Relaxed surfaces of CuBe (Pm-3m)

Miller indices refer to the conventional cell with roughly a = 2.7 Å. A slab's termination, or an adsorbate's site, needn't be the most stable one. Unless it was free, the lattice is the bulk crystal's, which may come from another functional.

A (110) slab (8 Be and 8 Cu atoms), relaxed in PBEsol:
16
Lattice="2.6635 0 0 0 3.7668 0 0 0 27.3239" pbc="T T F"
Cu 0 0 7.109
Be 1.332 1.883 7.124
Be 1.332 0 8.929
Cu 0 1.883 8.991
Cu 0 0 10.821
Be 1.332 1.883 10.865
Be 1.332 0 12.71
Cu 0 1.883 12.73
Cu 0 0 14.594
Be 1.332 1.883 14.614
Be 1.332 0 16.459
Cu 0 1.883 16.503
Cu 0 0 18.332
Be 1.332 1.883 18.395
Be 1.332 0 20.2
Cu 0 1.883 20.215

A (100) slab (6 Be and 6 Cu atoms), relaxed in PBEsol with the first 4 atoms held:
12
Lattice="2.6635 0 0 0 2.6635 0 0 0 28.7895" pbc="T T F"
Cu 0 0 12.397
Be 1.332 1.332 13.729
Cu 0 0 15.061
Be 1.332 1.332 16.392
Cu 0 0 7.102
Be 1.332 1.332 8.373
Cu 0 0 9.756
Be 1.332 1.332 11.067
Cu 0 0 17.717
Be 1.332 1.332 19.045
Cu 0 0 20.41
Be 1.332 1.332 21.556

A (210) slab (26 Be and 26 Cu atoms), relaxed in PBEsol:
52
Lattice="2.6635 0 0 0 11.9117 0 0 0 29.6252" pbc="T T F"
Be 1.332 11.347 7.297
Cu 0 1.17 7.715
Cu 0 7.08 7.792
Be 1.332 8.891 8.247
Be 1.332 2.944 8.276
Cu 0 4.749 8.773
Cu 0 10.622 8.878
Be 1.332 0.561 9.469
Be 1.332 6.505 9.497
Cu 0 2.383 10.04
Cu 0 8.325 10.101
Be 1.332 4.201 10.572
Be 1.332 10.111 10.673
Cu 0 11.902 11.244
Cu 0 5.952 11.257
Be 1.332 1.783 11.823
Be 1.332 7.724 11.875
Cu 0 3.586 12.386
Cu 0 9.515 12.455
Be 1.332 5.36 13.03
Be 1.332 11.319 13.036
Cu 0 1.202 13.601
Cu 0 7.14 13.653
Be 1.332 2.989 14.177
Be 1.332 8.93 14.246
Cu 0 4.765 14.813
Cu 0 10.721 14.813
Be 1.332 0.599 15.379
Be 1.332 6.54 15.448
Cu 0 2.389 15.973
Cu 0 8.327 16.024
Be 1.332 4.169 16.596
Be 1.332 10.122 16.589
Cu 0 0.014 17.17
Cu 0 5.943 17.239
Be 1.332 1.806 17.75
Be 1.332 7.746 17.803
Cu 0 3.577 18.368
Cu 0 9.539 18.381
Be 1.332 11.33 18.952
Be 1.332 5.328 19.053
Cu 0 1.204 19.524
Cu 0 7.147 19.585
Be 1.332 3.024 20.128
Be 1.332 8.968 20.156
Cu 0 10.819 20.748
Cu 0 4.78 20.852
Be 1.332 6.585 21.349
Be 1.332 0.639 21.378
Cu 0 2.45 21.833
Cu 0 8.359 21.91
Be 1.332 10.094 22.328

A (211) slab (14 Be and 14 Cu atoms), relaxed in PBEsol:
28
Lattice="3.7668 0 0 0 4.6134 0 0 0 28.276" pbc="T T F"
Cu 0 1.492 7.24
Be 0 3.814 7.269
Be 1.883 2.431 8.037
Cu 1.883 0.092 8.094
Be 0 0.701 9.302
Cu 0 3.025 9.302
Cu 1.883 1.568 10.296
Be 1.883 3.888 10.289
Be 0 2.266 11.447
Cu 0 4.582 11.438
Be 1.883 0.783 12.489
Cu 1.883 3.081 12.492
Cu 0 1.532 13.609
Be 0 3.832 13.609
Cu 1.883 0.006 14.667
Be 1.883 2.32 14.667
Be 0 0.755 15.787
Cu 0 3.07 15.784
Cu 1.883 1.569 16.838
Be 1.883 3.885 16.829
Be 0 2.264 17.987
Cu 0 4.583 17.981
Be 1.883 0.837 18.974
Cu 1.883 3.126 18.974
Cu 0 1.446 20.182
Be 0 3.72 20.239
Cu 1.883 0.046 21.036
Be 1.883 2.337 21.007
